Relaxed structures from a DFT study of the reaction Si-CH3 + H2O → Si-OH + CH4 of one molecule with one Si-CH3 bond in porous organosilicate glass (SiCOH) with two methyl groups to three Si (modelled as Si27C18O45H54)

They can include metastable forms, forms that only their symmetry keeps from distorting, and reference structures, such as a clean host or a free molecule. Many lattices were held, and may come from another functional. Learned potentials proposed many of the starting structures, and made any amorphous part.

A cell of the film after the reaction, with the volatile product taken out (17 C, 52 H, 46 O and 27 Si atoms), relaxed in r2SCAN+rVV10:
142
Lattice="12.8993 0.5674 -0.1927 0.5635 13.8189 0.6323 -0.2116 0.6282 13.1266" pbc="T T T"
H 8.329 2.916 0.087
Si 7.605 0.607 0.277
O 0.785 3.119 0.382
O 10.243 6.889 0.533
H 3.89 0.708 0.645
C 7.699 2.366 0.794
H 6.715 2.845 0.819
O 1.086 12.444 0.854
O 7.01 11.023 0.998
O 2.093 6.272 1.131
O 9.62 13.701 1.083
O 11.006 11.537 1.63
O 0.816 0.829 1.655
Si 0.521 2.403 1.797
H 8.154 2.471 1.784
O 12.541 6.793 1.849
O 7.097 13.574 1.801
Si 10.916 6.827 2.013
H 4.341 12.096 1.998
O 11.888 3.244 2.076
Si 10.665 13.05 2.119
H 1.007 9.007 2.185
Si 6.773 12.031 2.245
O 12.007 13.929 2.172
Si 0.726 13.16 2.269
Si 1.182 6.587 2.443
O 10.469 5.412 2.696
H 10.798 9.175 2.73
C 5.037 11.916 2.825
O 1.517 3.027 2.917
C 1.342 8.334 2.982
H 9.273 8.333 3.045
C 10.362 8.228 3.061
H 6.335 2.036 3.169
H 2.379 8.579 3.23
H 4.828 10.922 3.231
Si 11.273 4.146 3.285
O 7.826 11.595 3.413
O 1.671 5.585 3.637
H 4.838 12.653 3.611
O 10.046 13.022 3.624
H 0.861 11.159 3.663
H 2.394 12.039 3.694
C 1.308 12.159 3.691
H 0.731 8.526 3.87
H 5.017 1.228 4.015
Si 1.232 4.103 4.111
H 10.668 8.053 4.098
C 5.905 1.852 4.156
O 10.261 3.28 4.167
O 12.522 4.66 4.198
Si 8.848 12.263 4.482
H 5.574 2.812 4.566
H 1.008 12.64 4.628
H 11.083 14.061 4.772
O 10.86 0.761 4.889
H 2.417 0.689 5.002
H 10.137 10.25 5.002
Si 7.122 1.038 5.269
Si 10.071 2.12 5.285
O 8.062 13.38 5.342
O 8.477 1.916 5.382
O 2.027 3.684 5.44
C 9.601 11.007 5.58
C 2.745 0.963 6.011
H 3.832 1.084 6.005
H 8.841 10.504 6.185
H 10.312 11.488 6.26
Si 1.905 2.499 6.569
O 10.628 2.614 6.713
H 11.745 5.519 6.667
O 6.517 0.881 6.764
O 0.331 2.192 6.813
H 3.067 13.953 7.316
Si 11.931 3.214 7.479
C 11.806 5.043 7.65
H 7.708 3.676 7.707
O 2.531 3.096 7.941
Si 6.454 1.613 8.211
H 10.913 5.32 8.22
H 12.678 5.444 8.177
O 4.995 2.303 8.348
H 8.762 2.448 8.415
C 7.76 2.884 8.461
H 12.011 12.787 8.462
O 11.989 2.509 8.947
Si 3.639 2.803 9.086
H 10.369 12.52 9.09
C 11.347 12.956 9.316
H 7.629 3.34 9.449
H 4.271 5.147 9.386
H 11.222 14.039 9.418
O 3.093 1.601 10.039
C 3.948 4.338 10.049
O 7.175 14.256 9.955
H 9.354 6.211 10.17
Si 12.075 2.8 10.538
H 3.041 4.665 10.566
O 12.261 10.617 10.714
H 4.733 4.186 10.798
O -0.021 3.644 10.95
H 9.782 3.643 10.881
H 3.474 7.549 10.894
Si 12.03 12.236 10.852
H 8.336 7.366 11.043
H 9.878 1.892 11.142
H 7.262 9.429 11.123
C 9.041 6.54 11.166
C 10.399 2.843 11.301
Si 3.413 0.743 11.382
O 11.277 8.276 11.442
O 0.04 1.078 11.463
O 0.558 12.329 11.46
Si 6.916 13.828 11.477
H 8.509 5.713 11.647
O 7.617 12.399 11.725
O 6.988 1.14 11.831
O 5.337 13.698 11.794
O 1.17 5.776 11.947
Si 12.259 9.486 11.874
H 5.735 9.911 11.869
C 3.495 7.42 11.98
C 6.788 9.697 12.072
O 10.988 12.453 12.11
Si 0.085 4.616 12.238
H 4.175 6.594 12.211
Si 10.489 7.047 12.172
O 2.801 13.462 12.229
O 11.525 5.805 12.349
O 0.848 8.376 12.334
H 10.473 3.001 12.384
H 3.904 8.332 12.424
Si 1.202 13.442 12.433
Si 1.819 7.103 12.645
H 4.432 2.532 12.713
H 6.844 8.835 12.744
C 3.562 1.876 12.828
Si 7.597 11.173 12.795
H 2.674 2.512 12.905
O 11.694 10.19 13.243
O 9.143 10.842 13.178
Si 10.636 11.426 13.32

A cell of the film after the reaction, with the volatile product taken out (17 C, 52 H, 46 O and 27 Si atoms), relaxed in r2SCAN+rVV10:
142
Lattice="12.8993 0.5674 -0.1927 0.5635 13.8189 0.6323 -0.2116 0.6282 13.1266" pbc="T T T"
H 8.301 2.821 0.084
Si 7.57 0.515 0.281
O 0.755 3.026 0.343
O 10.212 6.815 0.531
H 3.865 0.623 0.621
C 7.675 2.273 0.796
H 6.694 2.755 0.829
O 1.039 12.366 0.82
O 6.969 10.948 0.969
O 2.05 6.175 1.101
O 9.577 13.595 1.093
O 0.779 0.742 1.628
O 10.984 11.442 1.621
Si 0.489 2.317 1.762
H 8.139 2.376 1.784
O 12.508 6.712 1.847
O 7.053 13.49 1.801
O 11.857 3.166 2.037
Si 10.884 6.746 2.011
H 4.307 12.008 1.999
Si 10.635 12.949 2.119
H 1.004 8.917 2.156
Si 6.739 11.94 2.229
Si 0.69 13.072 2.242
O 11.971 13.837 2.166
Si 1.155 6.497 2.423
O 10.435 5.326 2.684
H 10.766 9.089 2.743
C 5.007 11.815 2.819
O 1.488 2.94 2.88
C 1.335 8.244 2.954
C 10.333 8.139 3.071
H 9.243 8.244 3.062
H 6.282 2.025 3.181
H 2.376 8.478 3.197
H 4.799 10.815 3.211
Si 11.244 4.056 3.257
O 7.804 11.494 3.383
O 1.647 5.492 3.613
H 0.848 11.063 3.62
H 2.374 11.953 3.649
H 4.814 12.54 3.617
O 10.028 12.905 3.63
C 1.287 12.065 3.653
H 0.729 8.446 3.844
H 4.971 1.174 3.994
O 10.236 3.178 4.132
Si 1.205 4.009 4.08
H 10.646 7.958 4.105
C 5.852 1.801 4.161
O 12.496 4.566 4.169
Si 8.802 12.172 4.47
H 5.511 2.742 4.605
H 0.99 12.536 4.596
H 11.047 13.951 4.773
H 2.379 0.576 4.973
H 10.06 10.156 5.07
Si 7.079 0.961 5.243
O 8.44 1.831 5.346
Si 10.035 2.028 5.258
O 8 13.31 5.285
O 1.999 3.578 5.407
O 11.385 14.481 5.516
C 9.503 10.925 5.612
C 2.702 0.852 5.984
H 3.789 0.964 5.985
H 8.71 10.435 6.185
H 10.184 11.408 6.322
Si 1.867 2.393 6.534
H 11.729 5.428 6.606
O 6.5 0.782 6.748
O 10.586 2.536 6.684
O 0.29 2.093 6.772
H 3.012 13.846 7.291
Si 11.897 3.13 7.44
C 11.791 4.962 7.594
H 7.647 3.603 7.653
O 2.489 2.988 7.908
H 12.67 5.358 8.112
Si 6.423 1.531 8.187
H 10.904 5.255 8.167
O 4.953 2.199 8.312
H 8.719 2.404 8.383
C 7.71 2.825 8.42
H 11.956 12.708 8.446
O 11.952 2.432 8.912
Si 3.6 2.705 9.052
H 10.318 12.445 9.084
H 4.223 5.055 9.331
C 11.299 12.877 9.304
H 7.569 3.296 9.4
H 11.178 13.96 9.411
O 7.162 14.193 9.947
O 3.058 1.511 10.015
C 3.907 4.25 10.001
H 9.294 6.107 10.186
Si 12.036 2.714 10.503
H 2.999 4.576 10.517
O 12.821 4.135 10.726
O 12.215 10.532 10.693
H 4.693 4.109 10.75
Si 11.991 12.151 10.835
H 9.733 3.529 10.853
H 3.441 7.451 10.869
H 9.85 1.778 11.114
H 8.283 7.268 11.058
H 7.237 9.351 11.099
C 8.992 6.446 11.182
C 10.361 2.736 11.271
O 0.016 0.997 11.419
O 11.233 8.188 11.427
O 0.524 12.242 11.431
Si 6.891 13.75 11.463
H 8.468 5.623 11.679
O 7.592 12.317 11.7
O 6.958 1.051 11.833
H 5.708 9.827 11.843
O 5.31 13.614 11.767
O 1.126 5.69 11.913
Si 12.219 9.398 11.853
C 3.457 7.325 11.955
C 6.761 9.616 12.047
Si 3.946 14.473 11.991
O 10.958 12.369 12.1
Si 0.042 4.532 12.21
H 4.132 6.498 12.193
Si 10.449 6.963 12.17
O 2.769 13.373 12.205
O 11.488 5.722 12.345
O 0.809 8.288 12.306
H 10.437 2.894 12.354
H 3.867 8.237 12.399
Si 1.169 13.359 12.401
Si 1.778 7.014 12.615
H 4.403 2.444 12.683
H 6.82 8.754 12.718
C 3.533 1.789 12.802
Si 7.566 11.094 12.773
H 2.645 2.424 12.88
O 11.66 10.101 13.224
O 9.109 10.764 13.168
Si 10.607 11.339 13.308

A cell of the film after the gas was taken out (18 C, 54 H, 45 O and 27 Si atoms), relaxed in r2SCAN+rVV10:
144
Lattice="12.8993 0.5674 -0.1927 0.5635 13.8189 0.6323 -0.2116 0.6282 13.1266" pbc="T T T"
H 8.469 2.759 0.199
Si 7.694 0.454 0.356
O 0.832 2.911 0.515
O 10.388 6.807 0.503
H 3.983 0.702 0.772
C 7.828 2.205 0.891
H 6.85 2.695 0.922
O 1.006 12.306 0.894
O 9.683 13.496 1.13
O 2.236 6.064 1.211
O 7.495 10.886 1.313
O 11.134 11.329 1.495
H 4.513 11.776 1.477
O 0.772 0.621 1.788
Si 0.517 2.202 1.924
H 8.278 2.285 1.887
O 12.661 6.646 1.859
O 7.16 13.46 1.882
Si 11.035 6.733 1.992
Si 10.683 12.745 2.147
O 11.883 3.088 2.164
H 1.19 8.819 2.235
Si 6.811 11.931 2.353
Si 0.707 12.941 2.359
O 11.995 13.657 2.361
Si 1.297 6.398 2.498
C 4.993 11.708 2.459
O 10.534 5.335 2.667
H 10.94 9.092 2.708
H 4.75 10.733 2.893
C 1.485 8.14 3.043
C 10.496 8.146 3.029
H 9.407 8.254 2.998
O 1.503 2.801 3.067
H 4.562 12.481 3.104
H 6.415 1.577 3.249
Si 11.264 4.058 3.32
H 2.518 8.362 3.324
H 2.461 11.71 3.585
O 9.981 12.483 3.569
O 1.722 5.381 3.704
H 0.892 10.902 3.675
C 1.387 11.879 3.691
O 7.474 11.665 3.813
H 0.849 8.346 3.91
H 10.788 7.967 4.07
H 5.21 0.667 4.16
C 6.001 1.419 4.248
O 10.185 3.256 4.181
Si 1.226 3.931 4.214
O 12.509 4.539 4.262
H 5.538 2.355 4.578
Si 8.829 12.035 4.637
H 1.201 12.332 4.67
H 11.378 14.074 4.813
H 9.573 9.729 5.046
H 2.266 0.537 5.082
H 12.111 0.944 5.186
Si 7.288 0.865 5.44
Si 10.059 2.231 5.442
O 8.472 1.963 5.589
O 1.984 3.537 5.574
O 8.527 13.285 5.612
C 9.404 10.621 5.653
C 11.606 14.522 5.782
H 3.715 0.889 6.042
C 2.627 0.789 6.086
H 10.341 10.873 6.159
H 8.663 10.379 6.421
H 11.407 13.779 6.561
Si 1.857 2.343 6.694
O 10.569 2.984 6.788
O 6.64 0.661 6.912
H 12.155 5.628 6.898
O 0.276 2.096 6.982
H 2.958 13.775 7.389
Si 11.927 3.305 7.619
C 12.137 5.116 7.865
H 7.794 3.45 7.986
O 2.546 2.885 8.056
Si 6.486 1.392 8.349
O 5.028 2.104 8.373
H 12.515 12.51 8.433
H 11.318 5.538 8.456
H 0.174 4.762 8.584
H 8.794 2.183 8.699
C 7.795 2.631 8.712
H 10.805 12.321 8.882
O 11.809 2.511 9.038
Si 3.701 2.608 9.16
C 11.771 12.719 9.209
H 11.685 13.807 9.304
H 4.318 4.961 9.396
H 7.628 3.049 9.712
C 4.038 4.159 10.086
O 7.095 14.021 10.09
O 3.202 1.418 10.153
H 9.45 5.994 10.207
Si 12.054 2.639 10.633
H 3.153 4.483 10.643
O 12.52 10.356 10.651
H 4.86 4.028 10.798
Si 12.288 11.973 10.798
H 3.677 7.197 10.981
H 8.537 7.294 10.985
O 0.073 3.405 11.078
H 9.84 3.547 11.214
C 9.164 6.418 11.174
O -0.004 0.801 11.356
H 9.887 1.779 11.355
O 11.489 8.044 11.398
H 6.986 9.267 11.416
C 10.453 2.7 11.537
O 0.784 12.04 11.54
Si 6.933 13.653 11.639
H 8.557 5.679 11.707
Si 12.476 9.249 11.834
O 7.058 1.004 11.911
O 7.636 12.231 11.909
O 11.141 12.193 11.959
O 1.298 5.518 12.056
C 3.676 7.101 12.07
O 5.374 13.537 12.052
Si 10.633 6.888 12.169
Si 4.037 14.456 12.185
Si 0.175 4.397 12.348
H 4.333 6.27 12.34
O 1.051 8.131 12.349
O 11.621 5.617 12.416
C 6.728 9.577 12.433
H 5.671 9.859 12.436
O 2.841 13.393 12.441
H 4.099 8.017 12.492
Si 1.24 13.257 12.497
H 10.609 2.783 12.619
Si 1.983 6.846 12.718
H 4.503 2.488 12.783
C 3.635 1.838 12.939
H 2.748 2.474 13.011
O 9.315 10.58 13.04
Si 7.748 11.004 12.969
H 6.861 8.718 13.098
O 11.881 9.986 13.17
Si 10.795 11.199 13.201

A cell of the film with the gas or its products, at a minimum along the reaction's path (18 C, 56 H, 46 O and 27 Si atoms), relaxed in r2SCAN+rVV10:
147
Lattice="13.2797 -0.2623 0.3669 -0.2554 13.3476 0.0317 0.3638 0.0324 12.6453" pbc="T T T"
O 4.246 11.403 0.188
Si 6.696 3.258 0.319
O 10.169 1.528 0.454
O 3.418 0.443 0.567
O 8.287 3.36 0.57
O 4.235 6.489 0.641
O 5.074 8.967 0.684
Si 3.757 8.024 0.756
O 6.789 10.927 0.815
Si 12.018 4.644 1.038
Si 7.489 12.349 1.144
Si 12.139 12.326 1.079
O 11.615 8.36 1.212
Si 9.567 2.733 1.337
H 1.398 2.497 1.414
O 10.688 3.861 1.538
O 6.611 0.054 1.583
O 5.989 2.603 1.62
H 8.093 9.417 1.715
H 12.552 1.307 1.753
H 2.944 3.255 1.803
H 0.653 5.946 1.789
H 9.451 8.685 1.829
O 12.105 10.885 1.809
Si 3.078 0.844 2.103
C 2.239 2.475 2.113
O 2.977 8.204 2.146
O 0.577 9.245 2.062
C 12.404 0.35 2.263
O 8.654 8.918 2.327
Si 12.298 9.366 2.292
O 8.58 12.135 2.309
Si 5.999 1.246 2.497
C 13.017 5.18 2.485
H 0.027 4.589 2.739
H 11.439 0.395 2.778
O 9.141 2.163 2.78
O 4.491 0.904 2.929
O 1.953 13.028 2.855
H 13.196 0.213 3.002
Si 1.886 9.042 3.008
H 1.869 2.729 3.112
H 12.445 5.879 3.105
O 2.538 10.494 3.345
O 11.559 9.14 3.707
O 6.866 1.428 3.846
Si 8.64 11.974 3.937
Si 2.075 11.896 4.022
Si 8.465 1.607 4.147
H 7.061 10.128 4.211
H 6.218 11.684 4.18
H 1.076 7.131 4.316
O 9.971 11.163 4.334
O 9.069 0.141 4.503
C 1.466 8.128 4.546
C 7.107 11.166 4.556
O 0.58 11.691 4.618
H 11.74 -0.011 4.921
H 8.868 8.239 4.857
Si 10.707 9.831 4.909
H 4.284 12.377 4.986
H 0.703 8.669 5.116
H 2.35 8.009 5.181
H 8.324 3.754 5.305
C 3.255 12.379 5.349
C 8.742 2.769 5.535
C 9.548 8.607 5.63
H 7.058 11.173 5.649
H 3.297 0.036 5.692
H 9.813 2.891 5.728
C 12.145 -0.109 5.928
H 10.1 7.756 6.04
H 12.828 0.73 6.109
O 11.744 10.357 6.057
Si 12.757 11.626 6.162
H 3.179 11.679 6.188
H 8.958 9.046 6.441
H 8.272 2.4 6.45
H 11.314 -0.023 6.632
O 0.23 11.822 7.243
H 1.925 1.279 7.426
H 11.746 2.822 7.914
H 10.279 1.839 7.969
H 3.058 3.816 8.065
H 3.013 0.103 8.189
C 2.061 0.629 8.298
H 6.23 0.774 8.306
H 4.505 4.714 8.527
Si 0.395 12.809 8.525
H 7.045 2.317 8.621
C 11.006 2.376 8.585
H 0.378 4.692 8.671
C 3.486 4.464 8.837
H 2.905 5.39 8.857
O 12.538 0.021 9.023
C 6.799 1.34 9.05
H 1.162 8.921 9.001
H 10.473 3.185 9.096
H 7.739 0.813 9.245
H 2.136 1.26 9.189
H 2.377 7.653 9.25
H 2.857 9.356 9.228
C 2.073 8.661 9.55
Si 11.767 1.217 9.794
O 0.616 11.877 9.838
H 6.286 5.936 9.927
H 12.284 4.913 10.049
H 0.608 5.833 10.012
C 13.351 4.669 10.062
H 5.037 7.162 10.215
H 11.539 7.606 10.19
H 5.468 9.812 10.276
O 4.434 2.294 10.372
H 6.549 11.21 10.446
Si 3.481 3.603 10.471
Si 5.857 1.546 10.613
O 10.567 0.558 10.679
C 5.837 6.583 10.688
H 7.166 9.576 10.725
O 12.832 1.955 10.782
O 1.977 3.132 10.866
Si 0.399 3.533 10.858
H 11.609 9.22 10.92
C 6.297 10.227 10.858
H 6.609 7.281 11.024
C 11.344 8.173 11.106
O 2.83 12.394 11.142
O 5.508 0.086 11.245
H 10.268 8.13 11.306
Si 1.32 11.824 11.288
Si 1.801 8.783 11.368
O 6.774 2.391 11.654
O 4.05 4.561 11.652
O 1.336 10.285 11.775
O 0.627 7.769 11.858
Si 5.221 5.59 12.114
O 3.18 8.415 12.131
Si 4.047 12.781 12.136
Si 10.362 0.204 12.239
O 0.536 12.697 12.391
Si 12.301 7.503 12.525
O 8.613 12.945 12.474
Si 5.853 10.403 12.636
O 13.248 3.675 12.736
O 6.467 4.767 12.749
O 11.197 12.465 12.748
O 11.887 5.959 12.807

A cell of the film with the gas or its products, at a minimum along the reaction's path (18 C, 56 H, 46 O and 27 Si atoms), relaxed in r2SCAN+rVV10:
147
Lattice="13.2797 -0.2623 0.3669 -0.2554 13.3476 0.0317 0.3638 0.0324 12.6453" pbc="T T T"
O 10.151 1.431 0.337
O 3.413 0.325 0.419
O 8.272 3.269 0.427
O 4.219 6.384 0.494
O 5.073 8.861 0.539
Si 3.752 7.926 0.596
O 6.736 10.871 0.658
Si 12.019 4.539 0.858
Si 12.112 12.215 0.913
Si 7.457 12.266 0.989
O 11.707 8.208 1.054
H 1.378 2.365 1.237
Si 9.554 2.654 1.197
O 6.603 -0.002 1.428
O 10.675 3.787 1.375
O 5.974 2.544 1.493
H 12.547 1.189 1.601
H 2.911 3.141 1.639
H 0.676 5.82 1.592
O 12.046 10.768 1.631
C 2.21 2.355 1.946
Si 3.069 0.735 1.95
O 2.955 8.115 1.977
O 0.58 9.227 1.97
C 12.394 0.23 2.107
Si 12.292 9.261 2.125
O 8.544 12.048 2.163
C 13.028 5.08 2.296
Si 5.985 1.175 2.354
H 11.432 0.282 2.627
H 0.019 4.494 2.565
O 9.133 2.117 2.657
O 1.959 12.912 2.711
H 13.189 0.083 2.841
O 4.477 0.823 2.782
H 1.827 2.611 2.938
H 12.472 5.803 2.903
Si 1.902 8.961 2.875
O 2.594 10.39 3.238
O 11.501 9.029 3.522
O 6.856 1.344 3.704
Si 8.62 11.91 3.789
Si 2.099 11.794 3.889
Si 8.451 1.537 4.009
H 7.031 10.068 4.081
O 9.954 11.076 4.141
H 6.206 11.629 4.086
H 1.073 7.037 4.153
O 9.073 0.071 4.355
C 1.487 8.019 4.399
C 7.1 11.102 4.436
O 0.601 11.564 4.475
Si 10.716 9.775 4.725
H 11.754 -0.099 4.754
H 9.408 7.966 4.897
H 4.284 12.353 4.871
H 2.377 7.866 5.018
H 0.745 8.562 4.995
H 8.253 3.654 5.212
C 3.251 12.319 5.224
C 8.707 2.68 5.417
O 9.678 8.732 5.412
H 7.083 11.088 5.529
H 3.255 -0.03 5.561
H 9.774 2.834 5.604
C 12.19 -0.185 5.749
H 12.9 0.639 5.884
O 11.73 10.285 5.875
Si 12.769 11.536 6
H 3.192 11.62 6.065
H 8.257 2.278 6.329
H 11.388 -0.063 6.48
O 0.204 11.712 7.096
H 1.855 1.195 7.298
H 8.946 12.307 7.288
H 11.749 2.683 7.727
H 10.268 1.719 7.8
H 8.367 10.702 7.805
H 3.031 3.724 7.927
H 2.962 0.021 8.037
H 10.09 11.116 7.96
C 9.073 11.506 8.021
C 2.005 0.535 8.16
H 6.275 0.636 8.184
C 11.002 2.261 8.405
H 4.492 4.604 8.381
Si 0.355 12.696 8.383
H 7.039 2.209 8.481
H 0.388 4.568 8.511
C 3.473 4.362 8.7
H 2.902 5.294 8.732
H 1.209 8.859 8.81
O 12.483 -0.119 8.886
C 6.817 1.233 8.925
H 10.478 3.086 8.899
H 2.423 7.589 9.05
H 8.896 11.898 9.024
H 7.771 0.737 9.138
H 2.08 1.155 9.059
H 2.902 9.292 9.061
C 2.115 8.592 9.363
Si 11.742 1.111 9.635
O 0.592 11.755 9.686
H 6.223 5.837 9.755
C 13.356 4.548 9.899
H 12.289 4.794 9.879
H 0.611 5.711 9.852
H 11.55 7.538 10.021
H 4.962 7.046 10.059
H 5.481 9.651 10.127
O 4.432 2.183 10.214
Si 3.474 3.487 10.327
H 6.508 11.09 10.273
O 10.527 0.506 10.539
Si 5.853 1.435 10.474
C 5.777 6.48 10.521
O 12.831 1.834 10.606
H 7.186 9.489 10.584
O 1.972 3.007 10.716
Si 0.394 3.41 10.695
C 6.292 10.107 10.704
H 6.545 7.192 10.838
H 11.684 9.141 10.761
C 11.387 8.102 10.944
O 2.804 12.31 10.976
O 5.497 -0.027 11.097
Si 1.307 11.711 11.131
H 10.315 8.096 11.162
Si 1.827 8.679 11.181
O 6.749 2.284 11.53
O 4.037 4.437 11.518
O 0.667 7.639 11.645
O 1.344 10.17 11.614
Si 5.198 5.487 11.961
O 3.199 8.312 11.955
Si 4.027 12.668 11.976
Si 10.338 0.125 12.094
O 0.519 12.572 12.241
Si 12.343 7.39 12.341
O 8.593 12.863 12.325
Si 5.836 10.299 12.478
O 13.229 3.538 12.574
O 6.463 4.681 12.585
O 11.914 5.844 12.601
O 11.182 12.383 12.575
O 4.561 11.302 12.652
Si 7.044 3.203 12.822

A cell of the film after the reaction, with the volatile product taken out (17 C, 52 H, 46 O and 27 Si atoms), relaxed in r2SCAN+rVV10:
142
Lattice="13.2797 -0.2623 0.3669 -0.2554 13.3476 0.0317 0.3638 0.0324 12.6453" pbc="T T T"
O 10.167 1.439 0.32
O 3.409 0.364 0.417
O 8.291 3.281 0.423
O 4.225 6.394 0.495
O 5.044 8.88 0.524
Si 3.736 7.928 0.591
O 6.739 10.864 0.595
Si 12.034 4.536 0.866
Si 12.109 12.21 0.914
O 11.683 8.204 1.044
Si 7.462 12.25 0.967
Si 9.568 2.652 1.192
H 1.377 2.393 1.3
O 6.606 -0.033 1.438
O 10.697 3.775 1.39
O 6.008 2.521 1.506
H 12.545 1.18 1.617
H 0.675 5.85 1.598
O 12.042 10.761 1.628
H 2.919 3.159 1.688
O 0.577 9.208 1.935
Si 3.075 0.746 1.958
C 2.222 2.37 1.993
O 2.953 8.113 1.98
C 12.389 0.219 2.117
Si 12.287 9.25 2.112
O 8.546 11.999 2.138
C 13.038 5.09 2.303
Si 6 1.15 2.361
H 11.426 0.268 2.635
O 9.131 2.101 2.641
H 0.048 4.507 2.568
O 1.964 12.913 2.699
O 4.488 0.814 2.785
H 13.182 0.065 2.852
H 12.47 5.8 2.914
Si 1.884 8.953 2.865
H 1.857 2.609 2.997
O 2.558 10.386 3.238
O 11.523 9.011 3.523
O 6.869 1.311 3.715
Si 8.625 11.879 3.764
Si 2.077 11.798 3.882
Si 8.469 1.508 3.997
H 6.974 10.087 4.027
H 1.052 7.025 4.139
O 9.946 11.031 4.128
H 6.216 11.679 4.126
O 9.098 0.042 4.318
C 1.454 8.012 4.386
C 7.096 11.1 4.424
O 0.572 11.598 4.46
Si 10.728 9.748 4.724
H 11.73 -0.089 4.765
H 9.439 7.927 4.895
H 4.267 12.322 4.87
H 2.336 7.872 5.019
H 0.698 8.551 4.968
H 8.302 3.624 5.206
C 3.233 12.306 5.22
C 8.743 2.643 5.408
O 9.708 8.689 5.415
H 7.107 11.038 5.516
H 3.253 -0.038 5.556
H 9.813 2.781 5.592
C 12.133 -0.196 5.772
O 11.726 10.278 5.879
H 12.813 0.643 5.96
Si 12.749 11.542 6.002
H 3.159 11.61 6.062
H 8.29 2.245 6.321
H 11.303 -0.118 6.478
O 0.209 11.725 7.085
H 1.88 1.196 7.273
H 11.777 2.712 7.74
H 10.277 1.778 7.825
H 3.073 3.737 7.91
H 2.978 0.024 8.028
C 2.023 0.543 8.142
H 6.285 0.7 8.167
C 11.029 2.3 8.425
H 4.51 4.646 8.385
Si 0.367 12.712 8.371
H 7.122 2.22 8.528
H 0.383 4.572 8.518
C 3.492 4.383 8.689
H 2.902 5.304 8.714
H 1.209 8.863 8.793
O 12.5 -0.09 8.867
C 6.844 1.243 8.936
H 10.529 3.133 8.93
H 2.097 1.171 9.036
H 2.44 7.609 9.037
H 2.894 9.318 9.057
H 7.767 0.695 9.15
C 2.116 8.606 9.351
Si 11.763 1.129 9.638
O 0.595 11.779 9.68
H 6.363 5.818 9.829
C 13.365 4.555 9.909
H 12.299 4.805 9.902
H 0.626 5.717 9.854
H 5.087 7.033 10.038
H 11.459 7.516 10.026
H 5.361 9.655 10.126
O 4.453 2.206 10.201
H 6.399 11.091 10.221
Si 3.494 3.509 10.316
O 10.548 0.506 10.529
Si 5.866 1.451 10.476
H 7.081 9.487 10.516
O 12.854 1.837 10.618
C 5.873 6.475 10.555
O 1.994 3.025 10.712
Si 0.414 3.418 10.702
C 6.196 10.112 10.667
H 11.549 9.117 10.778
H 6.624 7.19 10.906
C 11.296 8.066 10.957
O 2.801 12.335 10.978
O 5.495 -0.007 11.099
Si 1.307 11.726 11.127
H 10.229 8.018 11.199
Si 1.808 8.685 11.166
O 6.761 2.296 11.536
O 4.061 4.462 11.502
O 0.624 7.663 11.604
O 1.349 10.184 11.601
Si 5.225 5.495 11.975
O 3.164 8.292 11.958
Si 4.021 12.697 11.981
Si 10.347 0.13 12.084
O 0.516 12.575 12.243
Si 12.308 7.384 12.33
O 8.597 12.88 12.319
Si 5.806 10.313 12.455
O 13.255 3.541 12.584
O 6.463 4.676 12.632
O 11.914 5.831 12.605
O 11.181 12.382 12.575
O 4.551 11.335 12.668
Si 7.06 3.201 12.838
